Relaxed surfaces of N2Y3 (Fddd)

Miller indices refer to the conventional cell with roughly a = 9.8 Å, b = 6.9 Å, c = 20.8 Å. A slab's termination, or an adsorbate's site, needn't be the most stable one. Unless it was free, the lattice is the bulk crystal's, which may come from another functional.

A (013) slab (40 N and 60 Y atoms), relaxed in r2SCAN+D4:
100
Lattice="9.9098 0 0 0 14.8109 0 0 0 25.3317" pbc="T T F"
Y 3.754 3.774 7.646
Y 1.201 11.18 7.646
Y 6.049 6.127 7.663
Y 8.815 13.532 7.663
Y 1.145 1.261 7.846
Y 6.313 1.334 7.83
Y 8.666 3.639 7.816
N 6.163 3.718 7.816
Y 1.39 6.031 7.797
N 3.744 6.083 7.813
Y 3.81 8.667 7.846
Y 8.552 8.74 7.83
Y 6.199 11.045 7.816
N 8.702 11.124 7.816
Y 3.565 13.436 7.797
N 1.211 13.489 7.813
N 8.694 1.247 7.853
N 1.284 3.718 7.854
N 6.171 8.653 7.853
N 3.671 11.124 7.854
N 1.236 1.207 10.143
N 6.193 1.253 10.145
N 8.673 3.692 10.143
N 3.719 8.613 10.143
N 8.672 8.658 10.145
N 6.192 11.097 10.143
Y 3.707 1.166 10.233
Y 8.675 1.275 10.174
Y 6.278 3.645 10.198
Y 1.158 3.657 10.152
N 1.258 6.157 10.152
Y 1.248 8.572 10.233
Y 6.189 8.68 10.174
Y 3.796 11.063 10.152
Y 8.586 11.05 10.198
N 3.697 13.562 10.152
Y 3.643 6.244 10.271
Y 8.767 6.184 10.25
Y 1.312 13.65 10.271
Y 6.098 13.59 10.25
Y 1.342 1.134 12.644
Y 6.086 1.198 12.559
Y 1.24 6.225 12.581
N 8.675 6.151 12.622
Y 3.613 8.54 12.644
Y 8.779 8.603 12.559
Y 3.714 13.63 12.581
N 6.19 13.556 12.622
N 3.712 1.222 12.651
N 6.198 3.697 12.68
Y 8.568 3.785 12.687
N 3.72 6.174 12.71
N 1.243 8.627 12.651
N 8.667 11.103 12.68
Y 6.297 11.19 12.687
N 1.235 13.579 12.71
Y 3.824 3.721 12.773
Y 6.195 6.099 12.751
Y 1.131 11.126 12.773
Y 8.669 13.505 12.751
Y 3.632 1.274 15.133
Y 6.202 3.752 15.099
Y 3.812 6.14 15.082
Y 8.598 6.08 15.061
Y 1.323 8.68 15.133
Y 8.662 11.158 15.099
Y 1.143 13.546 15.082
Y 6.267 13.486 15.061
N 1.237 1.227 15.189
Y 8.751 1.262 15.18
Y 1.234 3.644 15.157
N 3.717 3.666 15.187
N 8.674 3.712 15.189
N 6.213 6.168 15.18
N 3.718 8.633 15.189
Y 6.113 8.667 15.18
Y 3.72 11.05 15.157
N 1.238 11.072 15.187
N 6.191 11.117 15.189
N 8.651 13.573 15.18
N 3.747 1.201 17.516
N 8.626 1.2 17.478
Y 1.244 1.28 17.516
Y 3.597 3.584 17.502
N 1.216 3.672 17.479
Y 8.764 3.658 17.486
N 8.699 6.241 17.518
Y 6.345 6.294 17.535
N 1.208 8.606 17.516
N 6.239 8.606 17.478
Y 3.711 8.685 17.516
Y 1.358 10.99 17.502
N 3.739 11.077 17.479
Y 6.1 11.063 17.486
N 6.165 13.647 17.518
Y 8.52 13.699 17.535
Y 6.156 1.144 17.685
Y 1.094 6.198 17.669
Y 8.708 8.55 17.685
Y 3.86 13.603 17.669

A (100) slab (24 N and 36 Y atoms), relaxed in r2SCAN+D4:
60
Lattice="6.9883 0 0 -3.4942 10.4633 0 0 0 27.8729" pbc="T T F"
Y 6.036 0.971 7.677
Y -0.794 4.261 7.677
Y -0.745 7.824 7.815
Y 2.492 7.871 7.815
Y 2.679 0.94 7.874
N 4.406 2.571 7.851
N 0.835 2.66 7.851
Y 2.562 4.291 7.874
N 0.861 6.113 7.864
N 0.886 9.582 7.864
N 2.627 0.895 10.196
N 2.614 4.336 10.196
Y 0.911 6.16 10.18
N 2.619 7.835 10.153
N -0.872 7.86 10.153
Y 0.836 9.535 10.18
Y 0.949 2.604 10.255
Y 4.292 2.628 10.255
Y 4.323 6.174 10.294
Y -2.576 9.521 10.294
Y 2.58 0.943 12.617
Y 2.661 4.289 12.617
N 0.876 2.587 12.706
N 4.365 2.645 12.706
N 4.365 6.113 12.676
Y -0.966 7.845 12.69
Y 2.713 7.85 12.69
N -2.618 9.582 12.676
Y 6.157 0.947 12.815
Y -0.916 4.284 12.815
Y 4.41 6.179 15.058
Y -2.663 9.516 15.058
N 6.112 0.882 15.196
Y 0.781 2.614 15.183
Y 4.46 2.618 15.183
N -0.871 4.35 15.196
N -0.871 7.819 15.167
N 2.618 7.876 15.167
Y 0.833 6.174 15.255
Y 0.914 9.521 15.255
Y 6.07 0.942 17.579
Y -0.829 4.29 17.579
Y -0.798 7.836 17.617
Y 2.545 7.859 17.617
Y 2.658 0.929 17.693
N 0.875 2.629 17.72
N 4.366 2.603 17.72
Y 2.583 4.303 17.693
N 0.88 6.127 17.677
N 0.867 9.568 17.677
N 2.608 0.881 20.009
N 2.633 4.351 20.009
Y 0.932 6.172 19.999
N 2.659 7.803 20.022
N -0.912 7.892 20.022
Y 0.815 9.523 19.999
Y 1.002 2.593 20.058
Y 4.239 2.639 20.058
Y 4.289 6.202 20.196
Y -2.542 9.493 20.196

A (311) slab (32 N and 48 Y atoms), relaxed in r2SCAN+D4:
80
Lattice="11.0313 0 0 3.3203 11.1089 0 0 0 27.1949" pbc="T T F"
Y 13.155 8.691 7.768
Y 5.292 1.356 8.128
Y 5.566 7.885 8.192
N 11.217 7.705 8.367
Y 9.054 6.84 8.456
N 3.366 6.996 8.675
Y 8.726 0.889 8.84
Y 12.111 5.819 8.983
N 3.478 0.736 9.059
N 6.586 6.093 9.154
Y 4.604 11.084 9.239
N 6.614 0.034 9.381
Y 4.494 5.14 9.523
N 9.91 5.098 9.604
N 13.111 10.029 9.667
Y 7.777 4.149 10.015
Y 7.717 10.05 9.965
N 5.501 9.077 10.197
Y 11.015 9.154 10.198
Y 10.921 3.053 10.571
Y 3.408 8.075 10.735
N 8.83 2.024 10.879
Y 3.288 1.976 10.986
Y 6.568 7.05 11.249
N 1.131 1.035 11.413
Y 6.679 0.969 11.495
N 4.442 6.107 11.738
Y 9.884 0.062 11.816
Y 9.919 6.037 11.802
N 4.396 0.035 12.038
N 7.742 5.118 12.226
Y 2.27 5.107 12.361
N 11.031 10.204 12.501
Y 5.509 10.257 12.457
N 11.001 4.101 12.709
Y 5.454 4.235 12.793
Y 8.932 9.238 13.103
N 3.276 3.142 13.224
Y 8.843 3.208 13.152
Y 1.171 2.11 13.583
Y 12.074 8.243 13.612
Y 4.402 7.145 14.043
N 9.968 7.211 13.971
Y 4.313 1.115 14.092
Y 7.791 6.118 14.402
N 2.244 6.251 14.486
N 2.214 0.148 14.694
Y 7.735 0.095 14.738
Y 10.975 5.245 14.834
N 5.503 5.235 14.969
N 8.849 10.317 15.157
Y 3.325 4.316 15.393
Y 3.361 10.29 15.379
N 8.803 4.246 15.457
Y 6.566 9.384 15.7
N 12.114 9.317 15.782
Y 6.677 3.303 15.946
Y 9.957 8.376 16.209
N 4.415 8.329 16.316
Y 9.837 2.278 16.46
Y 2.324 7.299 16.624
Y 2.23 1.199 16.997
N 7.743 1.276 16.998
Y 5.528 0.303 17.23
Y 5.468 6.204 17.18
N 0.134 0.323 17.528
N 3.335 5.254 17.591
Y 8.751 5.213 17.672
N 6.631 10.318 17.814
N 6.659 4.26 18.041
Y 11.961 10.377 17.956
N 9.766 9.617 18.136
Y 12.165 4.534 18.212
Y 4.519 9.464 18.355
N 9.879 3.357 18.52
Y 4.191 3.513 18.739
N 2.028 2.648 18.828
Y 7.679 2.468 19.002
Y 7.953 8.996 19.067
Y 11.121 1.661 19.427

A (001) slab (8 N and 12 Y atoms), relaxed in r2SCAN+D4:
20
Lattice="6.063 0 0 -2.0356 5.7111 0 0 0 23.9852" pbc="T T F"
Y 0.294 3.014 7.708
Y 2.716 5.553 7.708
N -1.527 4.283 7.966
N -0.509 1.428 9.183
N 1.505 4.283 9.256
Y 3.592 2.886 9.421
Y -0.583 5.681 9.421
Y 0.457 2.953 11.062
Y 2.553 5.613 11.062
N -1.527 4.283 11.161
N 1.505 4.283 12.824
Y 3.488 2.953 12.923
Y -0.479 5.613 12.923
Y 0.561 2.886 14.565
Y 2.449 5.681 14.565
N -1.527 4.283 14.73
N 2.523 1.428 14.802
N 1.505 4.283 16.02
Y 3.325 3.014 16.277
Y -0.316 5.553 16.277

A (111) slab (16 N and 24 Y atoms), relaxed in r2SCAN+D4 with the first 15 atoms held:
40
Lattice="6.063 0 0 -2.0137 10.846 0 0 0 25.8939" pbc="T T F"
N 4.547 4.189 10.852
Y 2.577 0.559 11.254
Y 5.507 2.165 11.71
N 4.547 7.544 11.768
Y 2.62 3.765 12.193
Y -0.607 5.577 12.734
N 3.529 1.799 13.16
Y 2.57 7.177 13.217
Y -0.563 8.784 13.673
N 3.529 5.153 14.075
Y 2.469 10.608 14.171
N 0.498 6.846 14.537
Y 1.552 1.378 14.594
Y 4.439 3.001 14.991
N 3.529 8.485 14.984
Y -1.532 8.456 7.8
N 5.485 3.066 8.062
Y 1.562 10.287 8.261
Y 0.456 1.276 8.586
N -0.682 6.726 8.811
Y 3.57 2.877 8.979
N 2.659 8.452 9.103
Y 0.274 4.574 9.283
N -0.406 9.826 9.414
N 4.531 0.772 9.936
Y 3.592 6.326 10.027
Y 0.507 7.898 10.296
N 1.491 2.414 10.432
Y 3.676 9.592 10.796
Y 1.585 4.827 15.348
N 0.482 10.23 15.445
Y 4.52 6.434 15.834
N 5.524 1.02 15.889
N 2.441 2.774 16.377
Y 1.608 7.984 16.351
Y -1.467 9.851 16.726
N 2.61 5.957 16.98
Y 3.451 0.685 17.265
Y 0.446 2.23 17.605
Y 3.253 4.211 18.069

A (117) slab (32 N and 48 Y atoms), relaxed in r2SCAN+D4:
80
Lattice="6.063 0 0 -1.97 22.5617 0 0 0 25.4648" pbc="T T F"
Y 4.342 14.704 7.739
Y -0.755 18.013 7.778
N 0.142 6.502 8.014
Y 0.193 21.293 8.003
Y 4.444 5.337 8.217
Y 3.457 1.936 8.376
Y -0.564 8.405 8.528
N 2.572 13.626 8.491
N 3.673 16.712 8.643
Y 0.793 12.264 8.819
N -1.394 19.892 8.843
N 1.561 0.622 9.041
N 2.577 3.861 9.143
Y 1.555 15.478 9.227
N 3.593 7.297 9.298
Y 2.693 18.729 9.44
Y 1.585 6.057 9.575
N -0.483 14.1 9.6
Y 0.609 2.679 9.727
Y 3.63 21.998 9.696
Y 2.551 9.317 10.09
N 4.539 1.496 10.409
Y 3.579 12.95 10.374
N 0.546 8.182 10.669
Y 4.485 16.162 10.762
N 1.575 11.602 10.906
Y -0.52 19.501 11.088
Y 2.475 0.28 11.155
Y 3.509 3.469 11.254
Y 4.641 6.983 11.419
N 2.565 14.941 11.397
Y -0.38 10.187 11.565
N 3.578 18.253 11.682
N -1.481 21.549 11.832
N 1.511 2.32 11.944
Y 0.66 13.608 11.873
N 3.568 8.957 12.182
Y 1.647 17.045 12.433
Y 5.605 1.124 12.556
Y 2.635 20.259 12.621
Y 1.501 7.777 12.844
Y 0.501 4.35 12.908
Y 2.49 10.991 13.032
N 0.569 19.08 13.283
N 4.595 3.154 13.521
N -0.445 6.487 13.633
Y 3.476 14.428 13.592
N 0.559 9.783 13.783
Y -1.547 17.849 13.9
Y -0.505 21.053 14.045
N 1.572 13.095 14.068
Y 2.598 2.005 14.211
Y 3.631 5.194 14.31
Y 4.656 8.535 14.377
N 2.561 16.434 14.559
Y -0.348 11.874 14.703
N 3.59 19.854 14.796
N 1.568 3.978 15.056
Y 0.557 15.086 15.091
Y 1.586 18.719 15.375
Y 5.497 2.795 15.738
Y 0.507 6.038 15.769
N 4.62 13.936 15.865
Y 2.552 21.979 15.889
Y 1.444 9.307 16.025
Y 2.581 12.558 16.238
N 0.544 20.739 16.167
N 3.53 1.613 16.322
N 4.546 4.852 16.424
N -0.533 8.144 16.622
Y 3.343 15.772 16.646
N 0.464 11.324 16.822
Y -1.362 19.631 16.937
N 1.565 14.41 16.974
Y 2.649 3.539 17.089
Y 1.663 0.138 17.248
Y 3.944 6.743 17.462
N 3.995 21.534 17.451
Y 4.892 10.024 17.687
Y -0.206 13.332 17.726

A (012) slab (32 N and 48 Y atoms), relaxed in r2SCAN+D4:
80
Lattice="9.9098 0 0 4.9549 12.5824 0 0 0 26.5832" pbc="T T F"
Y 10.865 3.674 7.557
Y 6.411 3.807 7.79
N 8.672 3.654 7.93
Y 8.633 1.47 8.209
N 1.198 1.592 8.29
Y 3.716 1.57 8.332
N 6.226 1.652 8.361
Y 6.335 11.882 8.83
Y 11.026 11.84 8.863
N 8.69 11.853 8.855
Y 8.818 9.379 9.108
N 11.128 9.416 9.304
Y 13.483 9.364 9.281
Y 11.145 7.12 9.522
Y 6.213 7.075 9.701
N 8.714 7.15 9.734
N 3.682 7.154 9.756
N 6.212 4.685 9.929
Y 3.782 4.703 10.068
Y 8.637 4.777 10.055
N 3.708 2.143 10.581
Y 6.081 2.093 10.626
Y 1.325 2.074 10.662
N 6.202 12.318 11.123
Y 8.668 12.346 11.138
N 11.13 12.288 11.125
Y 13.618 12.251 11.235
N 13.608 9.902 11.613
Y 6.112 9.94 11.702
Y 11.22 9.994 11.692
Y 3.8 7.43 12.001
N 6.202 7.477 12
Y 8.589 7.429 12.074
N 3.716 5.056 12.446
Y 6.208 5.118 12.388
N 8.683 5.106 12.525
Y 11.147 5.043 12.6
N 1.243 2.666 13.023
Y 3.627 2.775 12.996
Y 8.774 2.717 13.085
Y 1.136 0.162 13.498
Y 6.282 0.104 13.587
N 8.667 0.213 13.56
Y 13.628 10.418 13.983
N 6.182 10.355 14.058
N 11.148 10.406 14.137
Y 8.656 10.344 14.195
Y 6.276 8.033 14.509
N 8.663 7.985 14.584
Y 11.064 8.031 14.582
Y 3.645 5.467 14.891
Y 8.753 5.521 14.881
N 11.167 5.56 14.97
Y 11.157 3.21 15.348
Y 6.197 3.115 15.445
N 8.663 3.144 15.461
N 3.734 3.174 15.458
Y 8.585 0.805 15.921
N 6.202 0.736 16.003
Y 3.828 0.786 15.957
Y 6.228 10.685 16.529
Y 11.082 10.759 16.515
N 8.653 10.776 16.654
N 6.151 8.311 16.849
N 11.183 8.307 16.828
Y 8.652 8.387 16.882
Y 3.72 8.342 17.061
N 3.737 6.046 17.279
Y 11.292 6.097 17.302
Y 6.047 6.082 17.476
Y 3.838 3.622 17.72
N 6.175 3.608 17.728
Y 8.529 3.58 17.753
N 3.684 1.227 18.222
Y 6.194 1.309 18.251
N 8.711 1.287 18.293
Y 1.277 1.409 18.374
N 6.193 11.808 18.653
Y 8.454 11.654 18.793
Y 13.91 11.787 19.026

A (011) slab (32 N and 48 Y atoms), relaxed in r2SCAN+D4:
80
Lattice="9.9098 0 0 0 11.0313 0 0 0 27.5707" pbc="T T F"
Y 0.911 4.01 7.593
Y 8.998 9.526 7.593
Y 6.395 4.226 7.838
Y 3.515 9.742 7.838
N 8.642 4.127 8.006
N 1.268 9.643 8.006
Y 8.59 2.086 8.829
Y 1.32 7.602 8.829
Y 3.709 2.247 8.898
N 1.191 2.285 8.883
N 6.203 2.333 8.942
N 3.707 7.849 8.942
Y 6.201 7.762 8.898
N 8.719 7.8 8.883
Y 1.301 0.124 9.846
N 3.699 0.052 9.758
N 6.211 5.567 9.758
Y 8.609 5.64 9.846
Y 6.095 0.075 9.911
Y 3.814 5.59 9.911
Y 6.084 3.231 11.033
N 3.7 3.289 10.975
Y 3.826 8.746 11.033
N 6.21 8.805 10.975
Y 1.319 3.241 11.07
Y 8.59 8.757 11.07
Y 3.699 1.113 12.028
Y 6.211 6.629 12.028
N 1.232 1.127 12.132
N 6.18 1.068 12.1
N 3.73 6.584 12.1
N 8.678 6.643 12.132
Y 8.664 1.075 12.232
Y 1.246 6.591 12.232
N 1.243 4.419 13.239
Y 3.639 4.507 13.195
N 8.666 9.934 13.239
Y 6.27 10.023 13.195
Y 8.755 4.475 13.287
Y 1.154 9.991 13.287
Y 1.154 2.129 14.283
N 8.666 2.186 14.331
Y 8.755 7.645 14.283
N 1.243 7.701 14.331
Y 6.27 2.097 14.376
Y 3.639 7.612 14.376
Y 8.664 0.013 15.339
Y 1.246 5.529 15.339
N 8.678 5.477 15.439
N 1.232 10.993 15.439
N 6.18 0.02 15.471
N 3.73 5.536 15.471
Y 6.211 5.491 15.543
Y 3.699 11.007 15.543
Y 3.826 3.374 16.537
Y 8.59 3.363 16.5
Y 1.319 8.879 16.5
Y 6.084 8.889 16.537
N 6.21 3.315 16.596
N 3.7 8.831 16.596
Y 1.301 0.964 17.725
Y 6.095 1.014 17.66
Y 3.814 6.53 17.66
Y 8.609 6.48 17.725
N 3.699 1.037 17.812
N 6.211 6.552 17.812
N 3.707 4.271 18.628
N 6.203 9.787 18.628
N 8.719 4.32 18.687
Y 6.201 4.358 18.673
Y 1.32 4.518 18.741
N 1.191 9.835 18.687
Y 3.709 9.873 18.673
Y 8.59 10.034 18.741
N 1.268 2.477 19.564
N 8.642 7.992 19.564
Y 3.515 2.378 19.732
Y 6.395 7.894 19.732
Y 8.998 2.594 19.977
Y 0.911 8.11 19.977

A (110) slab (32 N and 48 Y atoms), relaxed in r2SCAN+D4 with the first 28 atoms held:
80
Lattice="6.063 0 0 0 20.9266 0 0 0 26.7222" pbc="T T F"
N 4.547 0.889 11.956
N 1.516 2.588 11.956
N 4.547 4.343 11.956
N 4.547 7.82 11.956
N 1.516 13.107 11.956
N 1.516 16.584 11.956
N 4.547 18.339 11.956
N 1.516 20.038 11.956
Y 2.577 0.946 13.299
Y 5.507 2.616 13.316
Y 2.475 18.311 13.316
Y 5.608 19.981 13.299
Y 2.62 4.286 13.361
Y 5.456 6.177 13.406
Y 2.425 14.749 13.406
Y 5.652 16.641 13.361
Y 2.57 7.847 13.451
Y 5.5 9.518 13.468
Y 2.469 11.409 13.468
Y 5.601 13.079 13.451
N 3.529 2.644 14.811
N 3.529 6.121 14.811
N 0.498 7.875 14.811
N 3.529 9.574 14.811
N 0.498 11.352 14.811
N 3.529 13.051 14.811
N 0.498 14.806 14.811
N 0.498 18.283 14.811
Y 4.653 7.89 7.74
Y 1.596 9.593 7.705
Y 4.576 11.356 7.705
Y 1.642 13.177 7.656
Y 4.653 14.726 7.765
Y 1.838 16.764 7.839
Y 1.449 6.142 7.928
N 2.591 7.802 9.063
N 5.625 9.604 9.065
N 2.586 11.362 9.056
N 5.643 13.109 9.068
N 2.645 14.906 9.083
N 5.684 6.325 9.164
N 2.454 18.124 9.377
N 5.541 2.626 9.554
Y 3.636 9.563 10.403
Y 0.615 11.43 10.38
Y 3.548 13.074 10.39
Y 0.416 0.963 10.539
Y 3.604 2.63 10.455
Y 0.394 4.269 10.521
Y 3.729 6.203 10.497
Y 0.516 7.954 10.48
Y 0.672 14.741 10.505
Y 3.438 19.917 10.499
Y 0.537 18.288 10.594
Y 3.483 16.6 10.65
Y 1.591 9.493 16.217
Y 4.618 11.454 16.204
Y 1.441 16.691 16.194
Y 1.485 2.515 16.304
Y 4.339 4.255 16.281
Y 1.616 6.187 16.254
Y 4.465 7.808 16.301
Y 1.461 13.078 16.266
Y 1.372 20.034 16.31
Y 4.43 0.937 16.356
Y 4.755 14.798 16.435
Y 4.526 18.304 16.368
N 2.533 7.843 17.211
N 5.623 13.046 17.237
N 5.708 16.765 17.466
N 2.376 4.15 17.609
N 2.364 18.47 17.644
N 2.453 0.846 17.709
N 5.47 2.653 17.716
N 5.466 19.967 17.735
Y 0.551 4.318 18.851
Y 0.508 18.153 18.906
Y 3.415 2.577 19.049
Y 3.432 20.047 18.991
Y 0.382 0.856 19.081

A (111) slab (16 N and 24 Y atoms), relaxed in r2SCAN+D4:
40
Lattice="6.063 0 0 -2.0137 10.846 0 0 0 25.7777" pbc="T T F"
Y 1.468 6.937 7.911
Y -1.394 8.643 8.173
N -0.547 3.117 8.488
Y 1.56 10.278 8.586
Y 0.43 1.27 8.985
N -0.377 6.774 9.155
Y 3.565 2.961 9.31
N 2.578 8.24 9.455
Y 0.355 4.483 9.856
N -0.435 9.904 9.908
N 4.534 0.78 10.328
Y 3.723 6.347 10.435
N 1.479 2.493 10.82
Y 0.518 7.987 10.872
Y 3.641 9.591 11.181
N 4.52 4.194 11.276
Y 2.561 0.567 11.577
Y 5.463 2.147 12.051
N 4.581 7.527 12.278
Y 2.601 3.771 12.525
Y -0.588 5.572 13.252
N 3.496 1.815 13.5
Y 2.614 7.196 13.727
Y -0.547 8.776 14.2
N 3.557 5.149 14.502
Y 2.422 10.597 14.597
Y 1.496 1.355 14.905
N 0.534 6.849 14.957
Y 4.354 2.995 15.343
N 3.543 8.563 15.45
Y 1.659 4.859 15.922
N 0.435 10.285 15.87
N 5.499 1.102 16.322
Y 4.512 6.382 16.468
N 2.391 2.569 16.623
Y 1.583 8.072 16.793
Y -1.56 9.911 17.192
N 2.561 6.225 17.289
Y 3.407 0.699 17.604
Y 0.545 2.405 17.866

A (119) slab (40 N and 60 Y atoms), relaxed in r2SCAN+D4:
100
Lattice="6.063 0 0 0.0656 27.7482 0 0 0 29.8047" pbc="T T F"
N 0.965 26.329 8.049
Y 5.371 25.057 8.332
Y 0.16 0.369 8.88
Y 1.254 22.151 9.41
N 4.461 26.838 9.511
Y 2.265 25.638 9.661
Y 2.12 6.95 9.921
N 5.515 21.03 10.113
N 0.364 24.122 10.208
Y 3.716 19.737 10.327
Y 3.342 0.885 10.546
N 0.418 5.771 10.618
Y 4.732 4.384 10.84
N 1.398 27.503 10.887
Y 4.53 22.848 10.978
N 1.363 8.667 11.05
N 2.483 21.494 11.312
Y 5.5 16.781 11.478
Y 5.517 26.171 11.477
Y 5.488 7.555 11.552
N 3.435 6.226 11.669
Y 0.84 10.687 11.744
Y 0.43 20.243 11.959
Y 0.349 1.586 12.154
N 3.713 15.681 12.187
N 4.6 18.78 12.244
Y 1.469 4.968 12.437
Y 1.931 14.327 12.41
Y 1.431 23.375 12.504
N 4.396 0.314 12.587
N 5.5 3.676 12.98
Y 2.443 8.124 12.983
Y 2.704 17.495 13.008
N 5.526 22.165 13.108
Y 2.494 26.854 13.216
N 0.634 16.167 13.381
Y 3.698 11.482 13.543
Y 3.549 20.895 13.481
N 0.506 6.874 13.602
Y 3.491 2.247 13.687
N 1.685 10.195 13.915
Y 4.643 5.585 14.059
Y 4.666 14.927 14.058
N 1.394 0.974 14.213
Y 4.455 24.062 14.283
N 2.741 13.528 14.428
Y 5.637 18.059 14.583
N 2.48 22.762 14.641
Y 5.74 8.942 14.686
Y 5.38 27.502 14.796
Y 0.77 12.126 15.009
Y 0.345 2.938 15.118
N 3.671 16.866 15.164
Y 0.513 21.569 15.222
N 3.409 26.1 15.376
Y 1.695 15.566 15.521
N 4.691 10.906 15.592
Y 1.441 6.294 15.746
Y 1.485 24.701 15.747
N 4.399 1.685 15.889
Y 2.594 9.633 16.118
N 5.579 5.006 16.203
Y 2.387 0.398 16.261
Y 2.601 18.733 16.324
N 5.516 23.461 16.424
Y 3.657 12.774 16.589
N 0.625 17.463 16.696
Y 3.642 3.755 16.822
N 0.584 8.204 16.825
Y 3.447 22.133 16.797
N 1.689 11.565 17.218
Y 4.719 16.253 17.301
Y 4.616 6.912 17.368
Y 4.22 25.301 17.395
N 1.55 20.848 17.561
N 2.438 23.947 17.618
Y 5.736 10.293 17.651
Y 5.721 19.385 17.845
Y 5.245 1.193 18.061
N 2.65 5.654 18.136
Y 0.597 4.324 18.253
Y 0.634 13.457 18.328
Y 0.65 22.847 18.326
N 3.668 18.134 18.493
N 4.722 3.213 18.754
Y 1.62 16.78 18.826
N 4.753 12.125 18.917
Y 1.353 7.496 18.964
N 5.666 6.108 19.186
Y 2.743 10.995 19.258
Y 2.434 19.891 19.478
N 5.786 15.506 19.597
N 0.636 18.598 19.692
Y 3.965 4.93 19.884
Y 3.885 13.99 20.144
N 1.689 12.79 20.294
Y 4.896 17.477 20.395
Y 5.925 11.511 20.925
Y 0.779 14.571 21.472
N 5.186 13.299 21.756

A (104) slab (40 N and 60 Y atoms), relaxed in r2SCAN+D4:
100
Lattice="6.9883 0 0 -3.4942 22.4119 0 0 0 28.7637" pbc="T T F"
Y -0.897 10.049 7.963
N -2.592 21.292 8.141
Y -2.602 19.319 8.92
Y 0.911 19.084 9.016
N -0.885 8.154 9.112
Y 2.744 22.157 9.143
N 0.674 10.845 9.244
Y -0.939 22.112 9.202
N 4.558 10.846 9.306
Y 1.053 2.846 9.749
Y -0.849 6.064 9.932
Y 2.601 11.784 9.909
Y 2.541 5.81 10.121
N 0.904 17.315 10.279
N -0.832 20.008 10.266
N 2.631 20.045 10.316
Y 4.432 8.837 10.449
Y 0.794 8.897 10.409
N 0.865 0.743 10.665
Y -0.91 11.796 10.68
Y 0.911 15.193 10.979
N 2.432 3.737 11.231
Y 4.394 14.912 11.153
N 4.358 6.532 11.366
N 0.83 6.648 11.482
Y 2.573 17.943 11.627
Y -0.78 17.984 11.585
Y -2.659 20.99 11.847
Y 0.936 20.811 11.906
N -0.871 9.69 11.95
N 4.482 12.782 12.24
Y 6.132 1.445 12.384
Y 2.547 1.604 12.36
N 2.65 15.677 12.518
Y 4.223 4.466 12.597
N -0.863 15.714 12.58
Y 0.881 4.502 12.749
Y 2.557 7.358 13.016
Y -0.838 7.543 12.986
N 0.883 18.752 13.118
Y 4.443 10.663 13.418
Y 0.855 10.466 13.505
N 2.631 21.744 13.473
Y 2.734 13.497 13.647
N 4.342 2.314 13.805
Y -0.931 13.544 13.767
N 0.835 2.267 13.859
Y 4.41 16.386 14.136
Y 0.828 16.546 14.074
N 2.626 5.311 14.2
N 0.869 8.337 14.564
Y 2.578 19.674 14.628
Y -0.828 19.514 14.69
N 2.659 11.381 14.905
Y 4.425 0.105 14.996
N -0.847 11.335 14.959
Y 0.761 0.151 15.116
Y 6.04 2.985 15.346
Y 2.639 3.183 15.259
N 4.358 14.316 15.291
N -0.883 17.308 15.646
Y 0.937 6.29 15.747
Y 4.332 6.106 15.778
Y 2.614 9.147 16.015
Y -0.729 9.182 16.167
N 0.863 20.347 16.183
N -2.65 20.383 16.246
Y 0.947 12.044 16.403
Y 4.351 12.204 16.379
N 6 0.866 16.523
N 4.365 3.959 16.813
Y 2.659 15.07 16.917
Y -0.936 15.25 16.857
Y -2.573 18.118 17.137
Y 0.78 18.076 17.179
N 2.664 7.001 17.282
N -0.864 7.116 17.398
N 1.062 9.912 17.533
Y 2.595 21.148 17.61
Y -0.911 20.867 17.784
Y 4.405 1.852 18.084
N 2.629 12.906 18.098
Y 6.051 4.811 18.315
Y 2.7 4.751 18.355
N 4.358 16.016 18.448
N 0.832 16.052 18.497
N -0.904 18.745 18.484
Y 0.953 7.838 18.643
Y 4.343 7.585 18.832
Y 0.893 1.865 18.854
Y 2.441 10.802 19.015
N 2.82 2.803 19.52
N 5.924 2.802 19.458
Y 0.939 13.948 19.561
Y 4.245 13.903 19.621
N 4.379 5.494 19.651
Y -0.911 16.977 19.748
Y 2.602 16.741 19.844
N 2.592 14.768 20.622
Y 4.391 3.6 20.801
